Relaxed surfaces of MgMn2Cu2O6 (C2/m)

Miller indices refer to the conventional cell with roughly a = 5.0 Å, b = 8.7 Å, c = 6.0 Å, beta = 107.6°. A slab's termination, or an adsorbate's site, needn't be the most stable one. Unless it was free, the lattice is the bulk crystal's, which may come from another functional.

A (001) slab with CO added as an adsorbate (1 C, 4 Cu, 2 Mg, 4 Mn and 13 O atoms, net moment 12 μB), relaxed in r2SCAN+U with the first 7 atoms held:
24
Lattice="5.0725 0 0 -2.5083 4.4089 0 0 0 25.6008" pbc="T T F"
Cu -1.678 3.038 6.603
O -0.864 1.567 7.7
O 1.737 2.872 7.693
O -0.717 4.373 7.703
Mn 2.529 1.458 8.704
Mn 0.074 2.918 8.707
Mg 0.02 0.037 8.807
O 0.945 1.58 9.688
O -1.6 2.845 9.746
O 0.789 4.405 9.732
Cu 0.664 4.366 11.549
Cu 3.509 2.709 11.553
O 0.698 1.088 13.413
O 3.395 2.662 13.368
O 0.717 4.232 13.356
Mg 1.612 2.622 14.344
Mn 4.182 1.198 14.385
Mn -0.946 4.143 14.388
O 2.524 1.043 15.405
O -0.158 2.711 15.368
O 2.444 4.204 15.379
Cu 0.771 4.128 16.717
C 0.9 3.774 18.432
O 0.993 3.5 19.533

A (001) slab with H2O added as an adsorbate (4 Cu, 2 H, 2 Mg, 4 Mn and 13 O atoms, net moment 12 μB), relaxed in r2SCAN+U with the first 7 atoms held:
25
Lattice="5.0725 0 0 -2.5083 4.4089 0 0 0 25.6008" pbc="T T F"
Cu -1.678 3.038 6.603
O -0.864 1.567 7.7
O 1.737 2.872 7.693
O -0.717 4.373 7.703
Mn 2.529 1.458 8.704
Mn 0.074 2.918 8.707
Mg 0.02 0.037 8.807
O 0.945 1.58 9.688
O -1.601 2.846 9.746
O 0.789 4.405 9.733
Cu 0.653 4.38 11.549
Cu 3.492 2.723 11.552
O 0.66 1.12 13.414
O 3.356 2.688 13.37
O 0.677 4.271 13.359
Mg 1.561 2.677 14.294
Mn 4.152 1.234 14.392
Mn -0.995 4.167 14.389
O -0.202 2.714 15.373
O 2.439 4.228 15.376
O 2.456 1.1 15.486
Cu 0.713 4.17 16.65
H 1.792 2.083 16.972
O 1.628 2.75 17.685
H 2.517 3.084 17.867

A (001) slab (4 Cu, 2 Mg, 4 Mn and 12 O atoms, net moment 12 μB), relaxed in r2SCAN+U with the first 7 atoms held:
22
Lattice="5.0725 0 0 -2.5083 4.4089 0 0 0 25.6008" pbc="T T F"
Cu -1.678 3.038 6.603
O -0.864 1.567 7.7
O 1.737 2.872 7.693
O -0.717 4.373 7.703
Mn 2.529 1.458 8.704
Mn 0.074 2.918 8.707
Mg 0.02 0.037 8.807
O 0.945 1.58 9.688
O -1.6 2.846 9.746
O 0.789 4.405 9.732
Cu 0.653 4.366 11.548
Cu 3.497 2.716 11.553
O 0.641 1.094 13.412
O 3.36 2.678 13.368
O 0.678 4.236 13.354
Mg 1.566 2.637 14.295
Mn 4.13 1.215 14.396
Mn -0.996 4.165 14.393
O 2.45 1.106 15.4
O -0.206 2.71 15.397
O 2.414 4.212 15.407
Cu 0.757 4.044 16.497
